Relaxed structures from a DFT study of these cases:
- the N-O pair (interstitial N and interstitial O) in Al (Fm-3m); 108-site supercell
- interstitial N in Al (Fm-3m); 108-site supercell
- interstitial O in Al (Fm-3m); 108-site supercell

They can include metastable forms, forms that only their symmetry keeps from distorting, and reference structures, such as a clean host or a free molecule. Many lattices were held, and may come from another functional. Learned potentials proposed many of the starting structures, and made any amorphous part.

A supercell with interstitial N and interstitial O (108 Al, 1 N and 1 O atoms), relaxed in r2SCAN with forces of up to 0.16 eV/Å left:
110
Lattice="0 0 11.9621 11.9621 0 0 0 11.9621 0" pbc="T T T"
Al 7.998 0.009 0.025
Al 1.987 2.001 0.037
Al 6 2.013 0.029
Al 9.973 1.999 0.009
Al 3.99 4.001 0.016
Al 7.983 3.998 0.012
Al 11.959 3.99 0.004
Al 1.988 5.976 0.009
Al 5.984 5.985 0.005
Al 3.978 7.952 0.025
Al 11.952 7.966 0.012
Al 1.974 9.95 0.029
Al 5.983 9.967 0.024
Al 9.964 9.966 0.005
Al 11.949 11.96 0.016
Al 3.995 11.955 0.07
Al 5.99 0.005 2.007
Al 9.97 0 1.999
Al 3.995 2.002 2.008
Al 7.985 2.004 2.002
Al 11.961 1.992 1.996
Al 1.995 3.989 1.996
Al 5.988 3.996 1.999
Al 9.972 3.986 1.994
Al 0.001 5.977 1.994
Al 3.988 5.98 1.999
Al 7.973 5.984 1.992
Al 1.983 7.965 2.002
Al 5.98 7.975 1.993
Al 9.965 7.977 1.992
Al 3.982 9.96 2.007
Al 7.974 9.969 1.993
Al 11.953 9.961 1.999
Al 1.985 11.955 2.008
Al 11.951 0.002 3.979
Al 1.982 2.005 3.968
Al 5.987 1.998 3.983
Al 9.969 1.996 3.988
Al 3.985 3.999 3.979
Al 7.974 3.986 3.991
Al 11.96 3.989 3.987
Al 1.992 5.98 3.988
Al 5.983 5.979 3.985
Al 9.969 5.98 3.987
Al 0.002 7.976 3.991
Al 3.99 7.965 3.982
Al 7.978 7.971 3.984
Al 1.99 9.963 3.983
Al 5.99 9.96 3.974
Al 9.97 9.966 3.985
Al 3.99 11.96 3.971
Al 7.984 11.959 3.982
Al 3.989 2.031 5.919
Al 3.989 9.941 5.941
Al 1.956 11.961 5.919
Al 6.008 11.961 5.941
Al 9.967 0 5.977
Al 7.982 1.994 5.976
Al 11.953 1.998 5.971
Al 1.989 3.996 5.971
Al 5.987 3.998 5.972
Al 9.968 3.989 5.981
Al 3.987 5.983 5.977
Al 7.98 5.977 5.978
Al 11.96 5.981 5.981
Al 1.994 7.968 5.976
Al 5.991 7.957 5.961
Al 9.972 7.97 5.978
Al 7.993 9.959 5.961
Al 11.952 9.963 5.972
Al 3.982 0.006 7.75
Al 1.934 2.053 7.927
Al 6.052 9.898 7.911
Al 6.032 2.039 7.954
Al 9.958 1.999 7.971
Al 3.994 4.029 7.967
Al 7.984 3.997 7.978
Al 11.953 3.997 7.974
Al 1.988 5.991 7.971
Al 5.986 5.979 7.972
Al 9.971 5.979 7.972
Al 3.99 7.949 7.973
Al 7.993 7.956 7.966
Al 11.953 7.965 7.978
Al 1.948 9.917 7.954
Al 9.971 9.963 7.972
Al 8 11.959 7.973
Al 11.92 11.955 7.967
N 3.016 0.972 8.979
O 4.962 10.987 8.98
Al 6.081 0.071 10.047
Al 8.009 2.024 9.983
Al 11.927 2.002 9.979
Al 4.056 2.078 10.037
Al 1.985 4.022 9.979
Al 6.002 4.014 9.975
Al 9.973 3.994 9.972
Al 3.989 5.986 9.977
Al 7.977 5.988 9.972
Al 11.955 5.976 9.972
Al 1.963 7.941 9.983
Al 5.982 7.957 9.971
Al 9.961 7.972 9.972
Al 3.916 9.869 10.047
Al 11.936 9.948 9.975
Al 7.993 9.967 9.971
Al 1.91 11.893 10.037
Al 9.964 11.96 9.977
Al 9.967 5.982 11.96
Al 7.971 7.979 11.96

A supercell with interstitial N and interstitial O (108 Al, 1 N and 1 O atoms), relaxed in r2SCAN with forces of up to 0.15 eV/Å left:
110
Lattice="0 0 11.9621 11.9621 0 0 0 11.9621 0" pbc="T T T"
Al 7.968 0.001 0.009
Al 11.934 0.001 0.036
Al 1.982 1.999 0.03
Al 5.981 1.991 0
Al 9.955 2.001 0.009
Al 3.985 3.987 0
Al 7.97 3.988 0.001
Al 11.955 3.993 0.006
Al 1.995 5.974 0.009
Al 5.982 5.977 0.001
Al 3.994 7.961 0.009
Al 11.957 7.971 0.009
Al 1.995 9.94 0.036
Al 5.987 9.961 0.006
Al 9.965 9.963 0.009
Al 3.993 11.95 0.03
Al 5.99 0.001 1.987
Al 3.997 2.003 1.99
Al 7.975 1.997 1.994
Al 11.957 1.997 1.996
Al 1.995 3.997 1.987
Al 5.982 3.988 1.989
Al 9.97 3.985 1.994
Al 3.99 5.981 1.994
Al 7.974 5.981 1.993
Al 11.96 5.98 1.992
Al 1.992 7.968 2.001
Al 5.979 7.976 1.994
Al 9.966 7.973 1.994
Al 3.99 9.964 1.996
Al 7.973 9.966 1.992
Al 11.956 9.963 1.998
Al 1.992 11.96 1.997
Al 9.962 11.96 2.001
Al 4.025 0.003 3.941
Al 1.997 2.031 3.941
Al 0.001 0.004 3.972
Al 5.99 2.001 3.974
Al 9.97 1.995 3.989
Al 3.994 3.996 3.974
Al 7.975 3.985 3.989
Al 11.957 3.996 3.984
Al 1.992 5.989 3.981
Al 5.979 5.982 3.989
Al 9.966 5.981 3.985
Al 3.989 7.976 3.989
Al 7.975 7.973 3.985
Al 11.958 7.966 3.979
Al 1.998 9.969 3.972
Al 5.99 9.963 3.984
Al 9.96 9.964 3.979
Al 7.982 11.96 3.981
Al 2.07 0.076 5.84
Al 4.009 2.016 5.933
Al 11.923 9.93 5.942
Al 6.017 0.001 5.953
Al 9.953 0.004 5.982
Al 7.977 1.997 5.976
Al 11.954 2.019 5.973
Al 1.995 4.023 5.953
Al 5.987 3.993 5.974
Al 9.965 3.996 5.976
Al 3.99 5.983 5.976
Al 7.973 5.98 5.979
Al 11.956 5.985 5.975
Al 1.998 7.959 5.982
Al 5.99 7.971 5.976
Al 9.96 7.966 5.977
Al 4.013 9.96 5.973
Al 7.979 9.963 5.975
O 1.057 11.026 7.038
Al 1.92 2.117 7.901
Al 4.111 11.889 7.901
Al 6.011 1.999 7.963
Al 9.922 2.031 7.978
Al 3.993 4.017 7.963
Al 7.968 3.997 7.976
Al 11.934 4.023 7.976
Al 1.992 5.985 7.973
Al 5.99 5.974 7.976
Al 9.962 5.989 7.973
Al 4.025 7.928 7.978
Al 0.001 7.959 7.979
Al 7.982 7.968 7.973
Al 6.017 9.94 7.976
Al 9.953 9.969 7.979
Al 7.978 11.96 7.973
Al 11.821 0.076 8.051
Al 2.07 9.827 8.051
N 2.926 0.932 8.907
Al 9.922 0.003 10.006
Al 4.01 2.016 9.991
Al 7.971 2.003 9.978
Al 11.914 2.016 9.99
Al 1.982 4.017 9.974
Al 5.981 3.987 9.966
Al 9.955 3.996 9.975
Al 3.997 5.977 9.978
Al 7.975 5.981 9.971
Al 11.957 5.983 9.971
Al 1.997 7.928 10.006
Al 5.99 7.961 9.975
Al 9.97 7.976 9.97
Al 4.009 9.921 9.99
Al 7.977 9.964 9.971
Al 11.954 9.96 9.994
Al 6.011 11.95 9.974
Al 1.92 11.889 10.092
Al 9.97 5.982 11.96
Al 7.975 7.976 11.96

A supercell with interstitial N and interstitial O (108 Al, 1 N and 1 O atoms), relaxed in r2SCAN with forces of up to 0.17 eV/Å left:
110
Lattice="0 0 11.9621 11.9621 0 0 0 11.9621 0" pbc="T T T"
Al 7.974 -0.001 0.007
Al 11.929 0.002 0.033
Al 9.96 1.994 0.007
Al 3.986 3.997 0.026
Al 7.97 3.987 0.005
Al 11.921 3.998 0.041
Al 1.986 6.011 0.032
Al 5.984 5.982 0.003
Al 9.957 5.986 0.009
Al 3.986 7.972 0.009
Al 11.948 7.979 0.014
Al 1.993 9.945 0.025
Al 5.99 9.961 0.009
Al 9.961 9.967 0.006
Al 3.996 11.941 0.044
Al 1.985 2.003 0.056
Al 5.988 -0.001 1.993
Al 9.96 0.002 2.002
Al 3.993 1.996 2.01
Al 7.971 1.994 1.99
Al 11.955 1.994 2.003
Al 1.988 3.996 2.009
Al 5.986 3.987 1.989
Al 9.959 3.985 2.003
Al 3.989 5.981 1.993
Al 7.972 5.978 1.991
Al 11.953 5.986 2.005
Al 1.986 7.975 2.008
Al 5.978 7.974 1.986
Al 9.965 7.976 1.997
Al 3.989 9.966 1.997
Al 7.973 9.97 1.992
Al 11.956 9.967 2.002
Al 1.986 11.955 2.009
Al 7.983 0.002 3.979
Al 11.955 -0.001 3.988
Al 1.988 1.996 3.971
Al 5.988 1.994 3.978
Al 9.972 1.994 3.991
Al 3.993 3.996 3.972
Al 7.984 3.985 3.978
Al 11.957 3.987 3.993
Al 1.992 5.981 3.988
Al 5.99 5.986 3.976
Al 9.971 5.978 3.99
Al 0.003 7.974 3.995
Al 3.995 7.975 3.973
Al 7.978 7.976 3.984
Al 1.993 9.966 3.984
Al 5.987 9.967 3.98
Al 9.97 9.97 3.989
Al 3.995 11.955 3.972
Al 6.014 0.002 5.948
Al 3.996 2.003 5.925
Al 6.022 3.998 5.94
Al 3.995 6.011 5.949
Al 1.985 11.941 5.937
Al 9.969 -0.001 5.974
Al 0.005 1.987 5.986
Al 7.984 1.994 5.974
Al 1.995 3.997 5.955
Al 9.974 3.987 5.976
Al 7.986 5.986 5.972
Al 11.959 5.982 5.978
Al 1.995 7.972 5.972
Al 5.995 7.979 5.967
Al 9.976 7.974 5.984
Al 3.988 9.945 5.956
Al 7.983 9.967 5.975
Al 11.953 9.961 5.972
Al 4.113 4.102 7.849
Al 1.968 1.98 7.95
Al 4.111 11.858 7.851
Al 6.037 2.003 7.966
Al 9.952 1.996 7.969
Al 7.99 3.996 7.969
Al 11.936 3.997 7.976
Al 1.981 6.032 7.962
Al 6.013 6.011 7.967
Al 9.969 5.981 7.973
Al 4.003 7.975 7.959
Al 7.989 7.975 7.967
Al 11.954 7.972 7.976
Al 1.973 9.912 7.954
Al 6.006 9.945 7.974
Al 9.965 9.966 7.974
Al 11.919 11.941 7.966
Al 7.99 11.955 7.967
N 2.991 0.785 8.972
O 2.991 3.226 8.972
Al 4.013 1.98 9.994
Al 7.991 1.996 9.974
Al 11.907 2.003 9.977
Al 6.007 3.997 9.967
Al 9.953 3.996 9.974
Al 4 6.032 9.981
Al 7.974 5.981 9.97
Al 11.93 6.011 9.976
Al 1.978 7.975 9.984
Al 5.99 7.972 9.967
Al 9.954 7.975 9.976
Al 4.008 9.912 9.989
Al 11.937 9.945 9.969
Al 7.978 9.966 9.97
Al 6.025 11.941 9.977
Al 9.953 11.955 9.976
Al 1.868 4.102 10.094
Al 1.87 11.858 10.092
Al 5.976 1.987 11.957
Al 7.967 7.974 11.959
